Relaxed structures: R-3m Bi2Se3(0001) on P21/m ZrS3(001)

5 cells of Bi2Se3(0001) on 4 of ZrS3(001), with [10-10] along [010]; the film is strained by +1.2% and −0.8% in the plane and −0.1% along its normal. The learned potential PET-MAD placed the film on the substrate, for up to three pairs of terminations. DFT then relaxed up to 6 Å on each side of the interface, with the rest of the substrate held and the rest of the film rigid, and the same atoms of each slab alone.

The interface (30 Bi, 72 S, 45 Se and 24 Zr atoms), relaxed in r2SCAN+rVV10:
171
Lattice="-7.2734 0 0 -3.6367 -10.2858 0 0 0 67.2" pbc="T T F"
S -10.007 -8.307 6.991
S -6.37 -8.307 6.991
S -6.364 -5.229 6.984
S -2.727 -5.229 6.984
S -6.37 -3.164 6.991
S -2.734 -3.164 6.991
S -6.364 -0.086 6.984
S -2.727 -0.086 6.984
Zr -8.184 -9.339 8.56
Zr -4.548 -9.339 8.56
Zr -8.184 -4.196 8.56
Zr -4.548 -4.196 8.56
S -8.183 -6.767 9.473
S -4.546 -6.767 9.473
S -4.546 -1.624 9.473
S -0.909 -1.624 9.473
S -10.002 -9.344 10.424
S -6.365 -9.344 10.424
S -6.365 -4.201 10.424
S -2.728 -4.201 10.424
Zr -6.364 -6.771 11.336
Zr -2.728 -6.771 11.336
Zr -6.364 -1.628 11.336
Zr -2.728 -1.628 11.336
S -8.183 -7.812 12.895
S -4.546 -7.812 12.895
S -8.183 -5.748 12.915
S -4.546 -5.748 12.915
S -8.183 -2.669 12.895
S -4.546 -2.669 12.895
S -4.546 -0.605 12.915
S -0.909 -0.605 12.915
S -10.001 -9.2 15.935
S -6.364 -9.2 15.935
S -6.364 -4.057 15.935
S -2.728 -4.057 15.935
S -6.364 -7.137 15.955
S -2.728 -7.137 15.955
S -6.364 -1.994 15.955
S -2.728 -1.994 15.955
Zr -8.183 -8.178 17.515
Zr -4.546 -8.178 17.515
Zr -8.183 -3.035 17.515
Zr -4.546 -3.035 17.515
S -8.183 -5.605 18.412
S -4.546 -5.605 18.412
S -4.546 -0.462 18.412
S -0.909 -0.462 18.412
S -10.001 -8.178 19.385
S -6.364 -8.178 19.385
S -6.364 -3.035 19.385
S -2.728 -3.035 19.385
Zr -6.364 -5.605 20.282
Zr -2.728 -5.605 20.282
Zr -6.364 -0.462 20.282
Zr -2.728 -0.462 20.282
S -8.183 -6.646 21.842
S -4.546 -6.646 21.842
S -4.546 -1.503 21.842
S -0.909 -1.503 21.842
S -8.183 -9.726 21.862
S -4.546 -9.726 21.862
S -8.183 -4.583 21.862
S -4.546 -4.583 21.862
S -10.001 -8.034 24.881
S -6.364 -8.034 24.881
S -6.364 -5.971 24.901
S -2.728 -5.971 24.901
S -6.364 -2.892 24.881
S -2.728 -2.892 24.881
S -6.364 -0.828 24.901
S -2.728 -0.828 24.901
Zr -8.183 -7.012 26.461
Zr -4.546 -7.012 26.461
Zr -4.546 -1.869 26.461
Zr -0.909 -1.869 26.461
S -8.184 -9.583 27.358
S -4.545 -9.583 27.358
S -8.18 -4.44 27.358
S -4.548 -4.44 27.358
S -6.364 -7.014 28.332
S -2.727 -7.011 28.332
S -6.364 -1.869 28.333
S -2.727 -1.87 28.332
Zr -10.001 -9.576 29.231
Zr -6.365 -9.591 29.229
Zr -6.364 -4.443 29.233
Zr -2.728 -4.438 29.227
S -8.169 -8.55 30.802
S -4.561 -8.548 30.796
S -8.191 -5.476 30.797
S -4.537 -5.475 30.8
S -8.183 -3.407 30.8
S -4.545 -3.406 30.8
S -4.557 -0.334 30.797
S -0.898 -0.331 30.801
Se -10.027 -8.348 33.887
Se -6.39 -6.3 33.874
Se -2.745 -4.237 33.892
Se -6.39 -2.17 33.862
Se -2.752 -0.112 33.89
Bi -5.161 -8.344 35.429
Bi -8.794 -6.293 35.426
Bi -5.166 -4.23 35.412
Bi -1.521 -2.172 35.42
Bi -5.165 -0.122 35.423
Se -3.938 -6.284 37.349
Se -7.572 -4.232 37.344
Se -3.937 -2.179 37.346
Se -7.576 -8.35 37.353
Se -0.301 -0.12 37.351
Bi -9.979 -8.343 39.281
Bi -6.343 -6.286 39.281
Bi -2.706 -4.229 39.281
Bi -6.343 -2.172 39.281
Bi -2.706 -0.115 39.281
Se -5.119 -8.346 40.837
Se -8.755 -6.289 40.837
Se -5.119 -4.231 40.837
Se -1.482 -2.174 40.837
Se -5.119 -0.117 40.837
Se -7.576 -8.339 43.582
Se -3.939 -6.282 43.582
Se -7.576 -4.225 43.582
Se -3.939 -2.168 43.582
Se -0.302 -0.111 43.582
Bi -9.988 -8.338 45.138
Bi -6.352 -6.281 45.138
Bi -2.715 -4.224 45.138
Bi -6.352 -2.167 45.138
Bi -2.715 -0.11 45.138
Se -5.134 -8.343 47.071
Se -8.771 -6.286 47.071
Se -5.134 -4.229 47.071
Se -1.497 -2.171 47.071
Se -5.134 -0.114 47.071
Bi -7.555 -8.343 49.008
Bi -3.918 -6.286 49.008
Bi -7.555 -4.229 49.008
Bi -3.918 -2.172 49.008
Bi -0.281 -0.115 49.008
Se -9.968 -8.346 50.564
Se -6.331 -6.289 50.564
Se -2.694 -4.231 50.564
Se -6.331 -2.174 50.564
Se -2.694 -0.117 50.564
Se -5.151 -8.339 53.309
Se -8.788 -6.282 53.309
Se -5.151 -4.225 53.309
Se -1.515 -2.168 53.309
Se -5.151 -0.111 53.309
Bi -7.564 -8.338 54.865
Bi -3.927 -6.281 54.865
Bi -7.564 -4.224 54.865
Bi -3.927 -2.167 54.865
Bi -0.29 -0.11 54.865
Se -9.963 -8.341 56.778
Se -6.326 -6.284 56.778
Se -2.69 -4.227 56.778
Se -6.326 -2.17 56.778
Se -2.69 -0.113 56.778
Bi -5.099 -8.341 58.712
Bi -8.736 -6.284 58.712
Bi -5.099 -4.226 58.712
Bi -1.462 -2.169 58.712
Bi -5.099 -0.112 58.712
Se -7.507 -8.343 60.247
Se -3.871 -6.285 60.247
Se -7.507 -4.228 60.247
Se -3.871 -2.171 60.247
Se -0.234 -0.114 60.247

The strained slab of R-3m Bi2Se3(0001) alone (30 Bi and 45 Se atoms), relaxed in r2SCAN+rVV10:
75
Lattice="-7.2734 0 0 -3.6367 -10.2858 0 0 0 40.32" pbc="T T F"
Se -10.031 -8.347 6.986
Se -6.395 -6.289 6.986
Se -2.758 -4.232 6.986
Se -6.395 -2.175 6.986
Se -2.758 -0.118 6.986
Bi -5.171 -8.347 8.52
Bi -8.808 -6.29 8.52
Bi -5.171 -4.233 8.52
Bi -1.535 -2.175 8.52
Bi -5.171 -0.118 8.52
Se -7.575 -8.351 10.453
Se -3.938 -6.294 10.453
Se -7.575 -4.237 10.453
Se -3.938 -2.18 10.453
Se -0.301 -0.122 10.453
Bi -9.981 -8.352 12.368
Bi -6.344 -6.295 12.368
Bi -2.707 -4.237 12.368
Bi -6.344 -2.18 12.368
Bi -2.707 -0.123 12.368
Se -5.12 -8.354 13.924
Se -8.757 -6.297 13.924
Se -5.12 -4.24 13.924
Se -1.483 -2.183 13.924
Se -5.12 -0.126 13.924
Se -7.577 -8.348 16.669
Se -3.94 -6.29 16.669
Se -7.577 -4.233 16.669
Se -3.94 -2.176 16.669
Se -0.303 -0.119 16.669
Bi -9.989 -8.347 18.225
Bi -6.353 -6.289 18.225
Bi -2.716 -4.232 18.225
Bi -6.353 -2.175 18.225
Bi -2.716 -0.118 18.225
Se -5.135 -8.351 20.158
Se -8.772 -6.294 20.158
Se -5.135 -4.237 20.158
Se -1.498 -2.18 20.158
Se -5.135 -0.123 20.158
Bi -7.556 -8.352 22.095
Bi -3.919 -6.295 22.095
Bi -7.556 -4.237 22.095
Bi -3.919 -2.18 22.095
Bi -0.283 -0.123 22.095
Se -9.969 -8.354 23.651
Se -6.332 -6.297 23.651
Se -2.695 -4.24 23.651
Se -6.332 -2.183 23.651
Se -2.695 -0.126 23.651
Se -5.152 -8.348 26.396
Se -8.789 -6.29 26.396
Se -5.152 -4.233 26.396
Se -1.516 -2.176 26.396
Se -5.152 -0.119 26.396
Bi -7.565 -8.347 27.952
Bi -3.928 -6.289 27.952
Bi -7.565 -4.232 27.952
Bi -3.928 -2.175 27.952
Bi -0.292 -0.118 27.952
Se -9.964 -8.35 29.865
Se -6.327 -6.293 29.865
Se -2.691 -4.235 29.865
Se -6.327 -2.178 29.865
Se -2.691 -0.121 29.865
Bi -5.1 -8.349 31.8
Bi -8.737 -6.292 31.8
Bi -5.1 -4.235 31.8
Bi -1.463 -2.178 31.8
Bi -5.1 -0.12 31.8
Se -7.509 -8.351 33.334
Se -3.872 -6.294 33.334
Se -7.509 -4.237 33.334
Se -3.872 -2.18 33.334
Se -0.235 -0.122 33.334
